Relaxed structures: P42/mnm RuO2(100) on Fm-3m Cu(100)

4 cells of RuO2(100) on 9 of Cu(100), with [012] along [011]; the film is strained by +4.4% and −1.2% in the plane and −2.1% along its normal. The learned potential PET-MAD placed the film on the substrate, for up to three pairs of terminations. DFT then relaxed up to 6 Å on each side of the interface, with the rest of the substrate held and the rest of the film rigid, and the same atoms of each slab alone.

The interface (63 Cu, 48 O and 24 Ru atoms), relaxed in r2SCAN+rVV10:
135
Lattice="-7.5718 0 0 -2.5239 -7.5718 0 0 0 38.4" pbc="T T F"
Cu -7.572 -5.049 6.874
Cu -5.048 -5.049 6.874
Cu -2.524 -5.049 6.874
Cu -7.572 -2.525 6.874
Cu -5.048 -2.525 6.874
Cu -2.524 -2.525 6.874
Cu -5.048 -0.001 6.874
Cu -2.524 -0.001 6.874
Cu 0 -0.001 6.874
Cu -8.834 -6.311 8.592
Cu -6.311 -6.311 8.592
Cu -3.787 -6.311 8.592
Cu -6.311 -3.787 8.592
Cu -3.787 -3.787 8.592
Cu -1.263 -3.787 8.592
Cu -6.311 -1.263 8.592
Cu -3.787 -1.263 8.592
Cu -1.263 -1.263 8.592
Cu -7.571 -7.571 10.37
Cu -5.047 -7.571 10.37
Cu -2.523 -7.571 10.37
Cu -7.571 -5.047 10.37
Cu -5.047 -5.047 10.37
Cu -2.523 -5.047 10.37
Cu -7.571 -2.523 10.37
Cu -5.047 -2.523 10.37
Cu -2.523 -2.523 10.37
Cu -8.834 -6.31 12.124
Cu -6.31 -6.31 12.124
Cu -3.786 -6.31 12.124
Cu -6.31 -3.786 12.124
Cu -3.786 -3.786 12.124
Cu -1.262 -3.786 12.124
Cu -6.31 -1.262 12.124
Cu -3.786 -1.262 12.124
Cu -1.262 -1.262 12.124
Cu -10.074 -7.564 13.916
Cu -5.05 -7.57 13.885
Cu -7.563 -5.04 13.909
Cu -5.059 -5.046 13.918
Cu -2.522 -5.046 13.881
Cu -7.556 -2.53 13.902
Cu -5.045 -2.523 13.9
Cu -2.513 -2.516 13.921
Cu -5.051 -0.01 13.911
Cu -1.202 -1.228 15.642
Cu -6.334 -6.354 15.687
Cu -8.823 -6.277 15.673
Cu -3.798 -6.283 15.668
Cu -8.828 -3.785 15.695
Cu -6.304 -3.774 15.721
Cu -3.769 -3.798 15.656
Cu -6.286 -1.3 15.74
Cu -3.787 -1.257 15.691
Cu -2.53 -7.419 17.337
Cu -2.445 -2.432 17.315
Cu -5.066 -5.175 17.419
Cu -7.646 -5.021 17.398
Cu -4.972 -2.631 17.498
Cu -2.495 -0.012 17.482
Cu -2.58 -4.927 17.619
Cu -7.501 -2.531 17.611
Cu -5.002 -0.181 17.555
O -3.939 -3.789 18.809
O -8.954 -7.529 18.896
O -6.491 -5.592 18.853
O -1.336 -1.943 18.896
Ru -5.802 -3.916 19.736
Ru -3.237 -2.051 19.723
Ru -0.722 -0.166 19.743
Ru -8.324 -5.817 19.754
O -2.547 -6.019 20.494
O -7.588 -4.126 20.513
O -5.04 -2.23 20.494
O -2.526 -0.344 20.477
O -7.551 -6.988 21.045
O -5.04 -5.083 21.044
O -2.518 -3.205 21.048
O -7.552 -1.322 21.05
Ru -5.787 -6.744 21.86
Ru -3.277 -4.848 21.869
Ru -8.318 -2.961 21.87
Ru -5.779 -1.071 21.862
O -4.022 -6.517 22.724
O -9.077 -4.626 22.729
O -6.543 -2.734 22.725
O -4.013 -0.839 22.722
O -9.075 -7.464 23.195
O -6.552 -5.57 23.196
O -4.031 -3.671 23.203
O -1.506 -1.779 23.201
Ru -8.309 -5.817 24.059
Ru -5.787 -3.922 24.062
Ru -3.263 -2.027 24.063
Ru -0.737 -0.135 24.059
O -2.5 -6.057 24.915
O -7.548 -4.164 24.915
O -5.024 -2.272 24.915
O -2.5 -0.378 24.915
O -7.546 -6.999 25.371
O -5.022 -5.106 25.371
O -2.498 -3.213 25.371
O -7.546 -1.32 25.371
Ru -5.791 -6.763 26.238
Ru -3.267 -4.87 26.238
Ru -8.315 -2.977 26.238
Ru -5.791 -1.084 26.238
O -4.032 -6.515 27.097
O -9.08 -4.622 27.097
O -6.556 -2.729 27.097
O -4.032 -0.836 27.097
O -9.077 -7.458 27.567
O -6.553 -5.565 27.567
O -4.029 -3.672 27.567
O -1.505 -1.779 27.567
Ru -8.314 -5.81 28.431
Ru -5.79 -3.917 28.431
Ru -3.266 -2.024 28.431
Ru -0.742 -0.131 28.431
O -2.499 -6.063 29.305
O -7.547 -4.17 29.305
O -5.023 -2.277 29.305
O -2.499 -0.384 29.305
O -7.569 -6.972 29.79
O -5.045 -5.079 29.79
O -2.521 -3.186 29.79
O -7.569 -1.293 29.79
Ru -5.748 -6.834 30.628
Ru -3.224 -4.941 30.628
Ru -8.272 -3.048 30.628
Ru -5.748 -1.155 30.628
O -4.154 -6.331 31.544
O -1.63 -4.438 31.544
O -6.678 -2.545 31.544
O -4.154 -0.652 31.544

The strained slab of P42/mnm RuO2(100) alone (48 O and 24 Ru atoms), relaxed in r2SCAN+rVV10:
72
Lattice="-7.5718 0 0 -2.5239 -7.5718 0 0 0 25.92" pbc="T T F"
O -9.181 -7.263 6.57
O -6.657 -5.371 6.57
O -4.133 -3.477 6.571
O -1.609 -1.584 6.571
Ru -8.245 -5.867 7.496
Ru -5.721 -3.974 7.496
Ru -3.197 -2.081 7.496
Ru -0.673 -0.188 7.496
O -2.489 -5.998 8.329
O -7.537 -4.106 8.329
O -5.013 -2.213 8.329
O -2.489 -0.32 8.329
O -7.527 -6.996 8.822
O -5.003 -5.103 8.822
O -2.479 -3.21 8.822
O -7.527 -1.317 8.822
Ru -5.766 -6.745 9.68
Ru -3.242 -4.852 9.681
Ru -8.29 -2.959 9.681
Ru -5.766 -1.067 9.681
O -4.004 -6.505 10.547
O -9.052 -4.612 10.547
O -6.528 -2.719 10.547
O -4.004 -0.826 10.547
O -9.05 -7.455 11.006
O -6.526 -5.562 11.006
O -4.002 -3.669 11.006
O -1.478 -1.776 11.007
Ru -8.284 -5.812 11.875
Ru -5.759 -3.919 11.875
Ru -3.236 -2.026 11.875
Ru -0.712 -0.133 11.875
O -2.473 -6.053 12.73
O -7.521 -4.16 12.73
O -4.997 -2.268 12.73
O -2.473 -0.375 12.73
O -7.519 -6.995 13.186
O -4.995 -5.102 13.186
O -2.471 -3.209 13.186
O -7.519 -1.316 13.186
Ru -5.764 -6.759 14.053
Ru -3.24 -4.866 14.053
Ru -8.288 -2.973 14.053
Ru -5.764 -1.08 14.053
O -4.005 -6.511 14.912
O -9.053 -4.619 14.912
O -6.529 -2.726 14.912
O -4.005 -0.833 14.912
O -9.05 -7.454 15.382
O -6.526 -5.561 15.382
O -4.002 -3.668 15.382
O -1.478 -1.775 15.382
Ru -8.287 -5.806 16.246
Ru -5.763 -3.913 16.246
Ru -3.239 -2.02 16.246
Ru -0.715 -0.127 16.246
O -2.472 -6.059 17.119
O -7.52 -4.167 17.119
O -4.996 -2.273 17.119
O -2.472 -0.381 17.119
O -7.542 -6.968 17.605
O -5.018 -5.075 17.605
O -2.494 -3.182 17.605
O -7.542 -1.289 17.605
Ru -5.721 -6.83 18.443
Ru -3.197 -4.937 18.443
Ru -8.245 -3.044 18.443
Ru -5.721 -1.151 18.443
O -4.127 -6.327 19.359
O -1.603 -4.434 19.359
O -6.651 -2.541 19.359
O -4.127 -0.648 19.359
